Relaxed surfaces of Rh8Ni7RuMg8In8 (I-4m2)

Miller indices refer to the conventional cell with roughly a = 8.8 Å, c = 12.3 Å. A slab's termination, or an adsorbate's site, needn't be the most stable one. Unless it was free, the lattice is the bulk crystal's, which may come from another functional.

A (100) slab (16 In, 16 Mg, 14 Ni, 16 Rh and 2 Ru atoms), relaxed in RPBE with the first 32 atoms held:
64
Lattice="9.0519 0 0 0 12.4907 0 0 0 21.2328" pbc="T T F"
In 0 10.941 5.85
Mg 0 1.585 5.919
Mg 4.526 1.579 5.883
In 0 4.73 5.851
In 4.526 4.722 5.876
Mg 0 7.819 5.893
Mg 4.526 7.819 5.888
In 4.526 10.964 5.851
Rh 2.258 3.191 6.081
Rh 6.793 3.191 6.081
Ni 2.26 6.184 6.144
Ni 6.792 6.184 6.144
Rh 2.269 9.407 6.089
Rh 6.783 9.407 6.089
Ni 2.27 12.41 6.157
Ni 6.782 12.41 6.157
Rh 0 0 8.247
Ni 4.526 0.001 8.247
In 2.287 1.537 8.247
In 6.765 1.537 8.247
Ru 4.526 3.123 8.247
Rh 0 3.154 8.247
Mg 2.261 4.68 8.247
Mg 6.791 4.68 8.247
Ni 0 6.245 8.247
Ni 4.526 6.244 8.247
In 2.27 7.751 8.247
In 6.782 7.751 8.247
Rh 0 9.336 8.247
Rh 4.526 9.368 8.247
Mg 2.259 10.918 8.247
Mg 6.793 10.918 8.247
Mg 0 1.577 10.442
Mg 4.526 1.578 10.449
Mg 0 7.826 10.434
Ni 2.26 0.005 10.55
Ni 6.792 0.005 10.55
Rh 2.253 3.123 10.533
Rh 6.799 3.123 10.533
In 0 4.735 10.498
In 4.526 4.704 10.452
Mg 4.526 7.821 10.472
Rh 2.266 9.362 10.518
Rh 6.786 9.362 10.518
In 0 10.952 10.505
In 4.526 10.981 10.456
Ni 2.254 6.259 10.573
Ni 6.798 6.259 10.573
Ni 4.526 0.069 12.541
Ni 0 0.074 12.584
Rh 0 3.035 12.635
Rh 4.526 3.052 12.639
Rh 4.526 6.269 12.603
Ni 0 6.388 12.557
Rh 4.526 9.385 12.635
Ru 0 9.288 12.662
In 2.273 1.525 12.901
In 6.779 1.525 12.901
Mg 2.254 4.665 12.874
Mg 6.798 4.665 12.874
In 2.278 7.808 12.936
In 6.774 7.808 12.936
Mg 2.253 10.931 12.868
Mg 6.798 10.931 12.868

A (100) slab (16 In, 16 Mg, 14 Ni, 16 Rh and 2 Ru atoms), relaxed in RPBE with the first 32 atoms held:
64
Lattice="9.0519 0 0 0 12.4907 0 0 0 21.2328" pbc="T T F"
In 2.257 1.523 5.835
In 6.795 1.523 5.835
In 2.257 7.802 5.811
In 6.795 7.802 5.811
Mg 2.267 4.667 5.862
Mg 6.785 4.667 5.862
Mg 2.272 10.931 5.862
Mg 6.78 10.931 5.862
Ru 0 9.325 6.037
Ni 0 0.036 6.102
Ni 4.526 0.072 6.137
Rh 4.526 3.045 6.065
Rh 0 3.071 6.066
Ni 0 6.336 6.126
Rh 4.526 6.278 6.102
Rh 4.526 9.371 6.069
Ni 2.258 0 8.228
Ni 6.794 0 8.228
Mg 0 1.572 8.227
Mg 4.526 1.566 8.221
Rh 2.253 3.123 8.213
Rh 6.799 3.123 8.213
In 0 4.739 8.216
In 4.526 4.708 8.247
Ni 2.268 6.245 8.218
Ni 6.784 6.245 8.218
Mg 0 7.811 8.225
Mg 4.526 7.818 8.219
Rh 2.273 9.368 8.233
Rh 6.779 9.368 8.233
In 0 10.954 8.199
In 4.526 10.985 8.23
Mg 2.254 4.678 10.413
Mg 6.798 4.678 10.413
In 2.272 7.752 10.448
In 6.78 7.752 10.448
Mg 2.259 10.9 10.417
Mg 6.793 10.9 10.417
In 2.289 1.541 10.457
In 6.763 1.541 10.457
Ru 4.526 3.14 10.524
Rh 0 3.158 10.492
Ni 0 6.246 10.52
Ni 4.526 6.233 10.547
Rh 0 9.326 10.5
Rh 4.526 9.364 10.498
Rh 0 12.487 10.518
Ni 4.526 12.477 10.545
Ni 2.265 6.171 12.539
Ni 6.787 6.171 12.539
Ni 2.276 12.383 12.523
Ni 6.776 12.383 12.523
Rh 2.259 3.21 12.616
Rh 6.793 3.21 12.616
Rh 2.268 9.411 12.61
Rh 6.784 9.411 12.61
Mg 0 1.589 12.809
Mg 0 7.816 12.843
Mg 4.526 1.579 12.857
In 0 4.732 12.878
In 4.526 4.722 12.884
Mg 4.526 7.821 12.851
In 0 10.934 12.883
In 4.526 10.951 12.89

A (100) slab with N added as an adsorbate (16 In, 16 Mg, 1 N, 14 Ni, 16 Rh and 2 Ru atoms), relaxed in RPBE with the first 32 atoms held:
65
Lattice="9.0519 0 0 0 12.4907 0 0 0 21.2328" pbc="T T F"
In 0 10.941 5.85
Mg 0 1.585 5.919
Mg 4.526 1.579 5.883
In 0 4.73 5.851
In 4.526 4.722 5.876
Mg 0 7.819 5.893
Mg 4.526 7.819 5.888
In 4.526 10.964 5.851
Rh 2.258 3.191 6.081
Rh 6.793 3.191 6.081
Ni 2.26 6.184 6.144
Ni 6.792 6.184 6.144
Rh 2.269 9.407 6.089
Rh 6.783 9.407 6.089
Ni 2.27 12.41 6.157
Ni 6.782 12.41 6.157
Rh 0 0 8.247
Ni 4.526 0.001 8.247
In 2.287 1.537 8.247
In 6.765 1.537 8.247
Ru 4.526 3.123 8.247
Rh 0 3.154 8.247
Mg 2.261 4.68 8.247
Mg 6.791 4.68 8.247
Ni 0 6.245 8.247
Ni 4.526 6.244 8.247
In 2.27 7.751 8.247
In 6.782 7.751 8.247
Rh 0 9.336 8.247
Rh 4.526 9.368 8.247
Mg 2.259 10.918 8.247
Mg 6.793 10.918 8.247
In 4.526 4.717 10.434
Mg 0 7.791 10.372
Mg 0 1.559 10.452
Mg 4.526 1.587 10.46
Rh 2.248 3.123 10.529
Rh 6.804 3.124 10.529
In 0 4.728 10.496
Mg 4.526 7.83 10.487
In 0 10.98 10.475
In 4.526 10.958 10.461
Ni 2.237 6.268 10.594
Ni 6.813 6.268 10.593
Rh 2.213 9.367 10.571
Rh 6.839 9.367 10.571
Ni 2.274 12.484 10.556
Ni 6.778 12.484 10.556
Ni 4.527 0.036 12.543
Ni 0.002 6.423 12.532
Rh 0.001 2.994 12.624
Rh 4.527 3.121 12.632
Rh 4.527 6.239 12.607
Ru 0.001 9.283 12.708
Rh 4.527 9.386 12.651
Ni 0.001 0.177 12.827
In 2.34 1.556 12.906
In 6.714 1.555 12.905
Mg 2.234 4.67 12.881
Mg 6.82 4.67 12.881
Mg 2.312 10.951 12.899
Mg 6.741 10.951 12.899
In 2.318 7.781 12.977
In 6.736 7.781 12.976
N 0.001 10.961 13.364

A (100) slab with O added as an adsorbate (16 In, 16 Mg, 14 Ni, 1 O, 16 Rh and 2 Ru atoms), relaxed in RPBE with the first 32 atoms held:
65
Lattice="9.0519 0 0 0 12.4907 0 0 0 21.2328" pbc="T T F"
In 0 10.941 5.85
Mg 0 1.585 5.919
Mg 4.526 1.579 5.883
In 0 4.73 5.851
In 4.526 4.722 5.876
Mg 0 7.819 5.893
Mg 4.526 7.819 5.888
In 4.526 10.964 5.851
Rh 2.258 3.191 6.081
Rh 6.793 3.191 6.081
Ni 2.26 6.184 6.144
Ni 6.792 6.184 6.144
Rh 2.269 9.407 6.089
Rh 6.783 9.407 6.089
Ni 2.27 12.41 6.157
Ni 6.782 12.41 6.157
Rh 0 0 8.247
Ni 4.526 0.001 8.247
In 2.287 1.537 8.247
In 6.765 1.537 8.247
Ru 4.526 3.123 8.247
Rh 0 3.154 8.247
Mg 2.261 4.68 8.247
Mg 6.791 4.68 8.247
Ni 0 6.245 8.247
Ni 4.526 6.244 8.247
In 2.27 7.751 8.247
In 6.782 7.751 8.247
Rh 0 9.336 8.247
Rh 4.526 9.368 8.247
Mg 2.259 10.918 8.247
Mg 6.793 10.918 8.247
Mg 0 1.561 10.433
In 4.526 4.719 10.417
Mg 0 7.805 10.374
In 4.526 10.973 10.437
Mg 4.526 1.581 10.491
Rh 2.253 3.128 10.528
Rh 6.799 3.128 10.528
In 0 4.733 10.5
Mg 4.526 7.842 10.518
In 0 10.956 10.492
Ni 2.249 6.27 10.577
Ni 6.803 6.27 10.577
Rh 2.233 9.378 10.568
Rh 6.819 9.378 10.568
Ni 2.257 12.477 10.572
Ni 6.795 12.477 10.572
Ni 0 6.454 12.525
Rh 0 2.981 12.609
Rh 4.526 3.179 12.644
Rh 4.526 6.172 12.619
Ni 4.526 12.423 12.585
Ru 0 9.101 12.704
Rh 4.526 9.513 12.677
Ni 0 0.278 12.752
In 2.369 1.558 12.893
In 6.683 1.558 12.893
Mg 2.175 4.675 12.878
Mg 6.877 4.675 12.878
In 2.378 7.785 12.948
In 6.674 7.785 12.948
Mg 2.139 10.947 12.926
Mg 6.913 10.947 12.926
O 0 10.993 13.425

A (100) slab with O added as an adsorbate (16 In, 16 Mg, 14 Ni, 1 O, 16 Rh and 2 Ru atoms), relaxed in RPBE with the first 32 atoms held:
65
Lattice="9.0519 0 0 0 12.4907 0 0 0 21.2328" pbc="T T F"
In 0 10.941 5.85
Mg 0 1.585 5.919
Mg 4.526 1.579 5.883
In 0 4.73 5.851
In 4.526 4.722 5.876
Mg 0 7.819 5.893
Mg 4.526 7.819 5.888
In 4.526 10.964 5.851
Rh 2.258 3.191 6.081
Rh 6.793 3.191 6.081
Ni 2.26 6.184 6.144
Ni 6.792 6.184 6.144
Rh 2.269 9.407 6.089
Rh 6.783 9.407 6.089
Ni 2.27 12.41 6.157
Ni 6.782 12.41 6.157
Rh 0 0 8.247
Ni 4.526 0.001 8.247
In 2.287 1.537 8.247
In 6.765 1.537 8.247
Ru 4.526 3.123 8.247
Rh 0 3.154 8.247
Mg 2.261 4.68 8.247
Mg 6.791 4.68 8.247
Ni 0 6.245 8.247
Ni 4.526 6.244 8.247
In 2.27 7.751 8.247
In 6.782 7.751 8.247
Rh 0 9.336 8.247
Rh 4.526 9.368 8.247
Mg 2.259 10.918 8.247
Mg 6.793 10.918 8.247
Mg 4.529 1.586 10.416
Mg 0.018 7.822 10.445
Mg 4.521 7.807 10.427
Mg 0.012 1.557 10.486
Rh 2.252 3.132 10.523
Rh 6.805 3.121 10.529
In 4.536 4.705 10.46
In 9.049 4.732 10.487
Rh 6.813 9.337 10.543
In 4.536 10.959 10.476
In 9.043 10.958 10.466
Ni 6.804 0.007 10.574
Ni 2.259 6.248 10.562
Ni 6.812 6.272 10.588
Rh 2.239 9.392 10.565
Ni 2.292 12.467 10.556
Ni 4.496 0.15 12.513
Rh 4.526 3.02 12.622
Rh 4.517 6.311 12.586
Ni 9.014 6.354 12.555
Rh 4.503 9.251 12.608
Rh 9.036 3.07 12.652
Ni 8.97 12.354 12.746
Ru 9.036 9.454 12.765
In 2.234 1.544 12.865
In 6.791 1.523 12.902
Mg 2.278 4.668 12.874
Mg 6.743 4.668 12.883
In 2.208 7.772 12.922
Mg 6.572 10.922 12.852
In 6.808 7.805 12.958
Mg 2.469 10.933 13.005
O 0.624 10.97 13.808
